Relaxed point defects in Sc2Co3Si5 (C2/c)

Each is one defect in a periodic cell, named by the atoms that it adds and removes. Nearby atoms may have rearranged, and its site needn't be the most stable one. Unless it was free, the lattice is the bulk crystal's, which may come from another functional.

Ga in place of one Sc atom (Co24GaSc15Si40, net moment 0.3 μB), relaxed in r2SCAN:
80
Lattice="10.3643 0 0.002 15.3582 0 -9.3839 0 11.1418 0" pbc="T T T"
Co 21.195 7.138 -8.794
Co 16.104 1.636 -8.744
Si 21.919 1.07 -8.586
Si 16.748 6.491 -8.587
Si 14.714 3.286 -8.253
Sc 22.311 4.038 -8.308
Si 19.807 5.439 -8.25
Sc 17.173 9.539 -8.287
Si 19.954 2.463 -8.222
Co 14.688 5.588 -8.234
Si 14.745 8.07 -8.221
Si 19.932 8.828 -8.223
Si 14.768 11.021 -8.213
Co 19.958 11.113 -8.213
Sc 22.68 9.588 -8.142
Si 17.997 0.944 -7.779
Ga 17.48 3.462 -7.794
Si 23.105 6.657 -7.847
Co 13.468 1.592 -7.637
Co 18.616 7.188 -7.637
Co 19.925 3.995 -6.497
Co 14.796 9.588 -6.455
Si 15.439 4.56 -6.299
Si 10.285 10.075 -6.238
Si 13.499 0.175 -5.868
Sc 15.924 1.548 -5.894
Si 13.491 3.078 -5.871
Co 13.458 5.609 -5.883
Si 18.657 5.759 -5.883
Sc 10.736 7.147 -5.945
Si 13.484 7.914 -5.882
Si 18.676 8.624 -5.852
Sc 11.069 1.562 -5.788
Si 18.722 2.289 -5.767
Sc 16.233 7.165 -5.802
Co 18.69 11.133 -5.826
Si 11.493 4.504 -5.521
Si 16.711 10.068 -5.481
Co 17.364 4.001 -5.379
Co 12.204 9.595 -5.301
Co 13.542 1.58 -4.089
Co 8.351 7.136 -4.094
Si 9.026 1.05 -3.855
Si 14.183 6.645 -3.91
Sc 9.483 4.027 -3.613
Si 7.046 5.397 -3.567
Sc 14.677 9.591 -3.594
Si 7.047 2.553 -3.543
Si 12.229 3.259 -3.54
Co 12.22 5.553 -3.534
Si 12.235 8.119 -3.523
Si 7.053 8.807 -3.509
Si 12.241 10.992 -3.519
Co 7.052 11.119 -3.51
Sc 14.962 4.026 -3.447
Sc 9.808 9.58 -3.444
Si 10.272 6.665 -3.154
Si 15.458 1.083 -3.121
Co 5.747 7.117 -2.957
Co 10.943 1.572 -2.942
Co 7.108 4.01 -1.775
Co 12.285 9.593 -1.739
Si 2.529 4.519 -1.502
Si 7.776 10.079 -1.545
Sc 8.233 7.141 -1.254
Co 5.817 0.034 -1.172
Sc 3.052 1.594 -1.222
Si 10.984 3.066 -1.194
Co 10.947 5.633 -1.217
Si 5.787 5.72 -1.169
Si 5.807 8.617 -1.181
Si 11.01 0.191 -1.142
Sc 8.566 1.585 -1.089
Si 5.809 2.345 -1.149
Sc 3.365 7.152 -1.119
Si 10.996 7.906 -1.137
Si 9.017 4.526 -0.82
Si 3.851 10.088 -0.803
Co 4.463 4.002 -0.59
Co 9.705 9.603 -0.588

Ga in place of one Co atom (Co23GaSc16Si40, net moment 1.3 μB), relaxed in r2SCAN:
80
Lattice="10.3643 0 0.002 15.3582 0 -9.3839 0 11.1418 0" pbc="T T T"
Co 16.079 1.505 -8.793
Co 21.19 7.149 -8.804
Si 21.857 1.078 -8.593
Si 16.777 6.79 -8.614
Sc 22.372 4.026 -8.297
Sc 17.207 9.629 -8.291
Si 19.92 2.55 -8.209
Si 14.737 3.096 -8.213
Si 19.92 5.411 -8.209
Ga 14.736 5.578 -8.209
Si 14.737 8.312 -8.21
Si 19.919 8.826 -8.209
Si 14.737 10.956 -8.208
Co 19.92 11.116 -8.208
Sc 17.467 4.026 -8.12
Sc 22.632 9.629 -8.126
Si 17.983 1.078 -7.824
Si 23.061 6.79 -7.802
Co 13.397 1.507 -7.625
Co 18.648 7.148 -7.614
Co 19.98 4.016 -6.431
Co 14.79 9.613 -6.389
Si 10.265 10.075 -6.228
Si 15.454 4.377 -6.127
Co 18.679 0.025 -5.861
Sc 15.932 1.524 -5.925
Si 18.681 2.329 -5.861
Si 13.474 3.009 -5.88
Co 13.523 5.597 -5.923
Sc 10.736 7.144 -5.908
Si 13.472 0.163 -5.828
Sc 11.043 1.565 -5.794
Si 18.687 5.735 -5.848
Sc 16.246 7.123 -5.79
Si 13.516 7.915 -5.838
Si 18.674 8.621 -5.849
Si 11.55 4.511 -5.502
Si 16.724 10.074 -5.473
Co 17.395 4.002 -5.278
Co 12.181 9.572 -5.273
Co 13.537 1.572 -4.077
Co 8.36 7.129 -4.078
Si 9.021 1.065 -3.896
Si 14.205 6.618 -3.9
Sc 9.507 3.993 -3.641
Sc 14.68 9.576 -3.583
Si 7.058 2.513 -3.518
Si 12.241 3.252 -3.517
Si 7.057 5.408 -3.518
Co 12.24 5.549 -3.516
Si 12.24 8.074 -3.516
Si 7.058 8.805 -3.517
Sc 9.801 9.576 -3.45
Si 12.24 10.992 -3.517
Co 7.058 11.121 -3.518
Sc 14.974 3.993 -3.392
Si 15.459 1.065 -3.137
Si 10.275 6.619 -3.133
Co 10.943 1.572 -2.957
Co 5.755 7.13 -2.956
Co 7.085 4.001 -1.756
Co 12.298 9.573 -1.76
Si 7.757 10.074 -1.56
Si 2.566 4.511 -1.533
Co 5.802 0.025 -1.172
Si 11.009 0.165 -1.205
Sc 3.073 1.566 -1.242
Si 5.799 2.328 -1.172
Si 11.007 3.009 -1.153
Si 5.793 5.735 -1.185
Sc 8.234 7.123 -1.243
Si 10.963 7.916 -1.195
Si 5.807 8.622 -1.183
Sc 8.548 1.524 -1.109
Co 10.956 5.597 -1.11
Sc 3.38 7.146 -1.127
Si 9.026 4.377 -0.907
Si 3.851 10.075 -0.807
Co 4.5 4.016 -0.602
Co 9.691 9.615 -0.644

Ga in place of one Si atom (Co24GaSc16Si39), relaxed in r2SCAN:
80
Lattice="10.3643 0 0.002 15.3582 0 -9.3839 0 11.1418 0" pbc="T T T"
Co 16.04 1.556 -8.781
Co 21.215 7.128 -8.78
Si 21.873 1.066 -8.588
Si 16.701 6.607 -8.587
Sc 22.35 3.994 -8.283
Sc 17.178 9.594 -8.282
Si 19.916 2.529 -8.21
Si 14.734 3.219 -8.211
Si 19.916 5.407 -8.21
Co 14.734 5.483 -8.211
Ga 14.734 8.087 -8.211
Si 19.916 8.806 -8.21
Si 14.734 10.971 -8.211
Co 19.916 11.114 -8.21
Sc 17.482 3.994 -8.136
Sc 22.654 9.594 -8.138
Si 17.959 1.066 -7.831
Si 23.132 6.607 -7.832
Co 13.428 1.556 -7.641
Co 18.617 7.128 -7.639
Co 19.967 4.008 -6.434
Co 14.774 9.631 -6.385
Si 15.446 4.495 -6.238
Si 10.263 10.073 -6.241
Co 18.671 0.027 -5.862
Sc 15.92 1.554 -5.932
Si 18.667 2.332 -5.862
Si 13.485 3.033 -5.862
Co 13.488 5.592 -5.864
Si 18.668 5.731 -5.863
Sc 10.741 7.134 -5.93
Si 13.492 7.912 -5.876
Si 18.666 8.61 -5.866
Si 13.473 0.18 -5.845
Sc 11.044 1.563 -5.793
Sc 16.236 7.128 -5.785
Si 11.527 4.504 -5.49
Si 16.711 10.079 -5.484
Co 17.368 4.008 -5.289
Co 12.182 9.582 -5.289
Co 13.534 1.574 -4.077
Co 8.358 7.134 -4.09
Si 9.015 1.07 -3.896
Si 14.194 6.644 -3.901
Sc 9.493 4.014 -3.591
Sc 14.674 9.588 -3.586
Si 7.055 2.529 -3.519
Si 12.237 3.249 -3.518
Si 7.055 5.413 -3.519
Co 12.237 5.548 -3.518
Si 12.237 8.105 -3.518
Si 7.055 8.811 -3.519
Si 12.237 10.988 -3.518
Co 7.055 11.121 -3.519
Sc 14.982 4.014 -3.444
Sc 9.8 9.588 -3.449
Si 15.459 1.07 -3.14
Si 10.28 6.644 -3.134
Co 10.94 1.574 -2.959
Co 5.752 7.134 -2.947
Co 7.106 4.008 -1.746
Co 12.292 9.582 -1.746
Si 7.763 10.079 -1.551
Si 2.583 4.504 -1.548
Sc 8.238 7.128 -1.25
Co 5.803 0.027 -1.173
Si 11.001 0.18 -1.19
Sc 3.065 1.563 -1.245
Si 5.807 2.332 -1.174
Si 10.989 3.033 -1.173
Co 10.986 5.592 -1.171
Si 5.806 5.731 -1.173
Si 10.982 7.912 -1.16
Si 5.808 8.61 -1.169
Sc 8.554 1.554 -1.103
Sc 3.369 7.134 -1.107
Si 9.028 4.495 -0.797
Si 3.847 10.073 -0.796
Co 9.7 9.631 -0.651
Co 4.507 4.008 -0.602
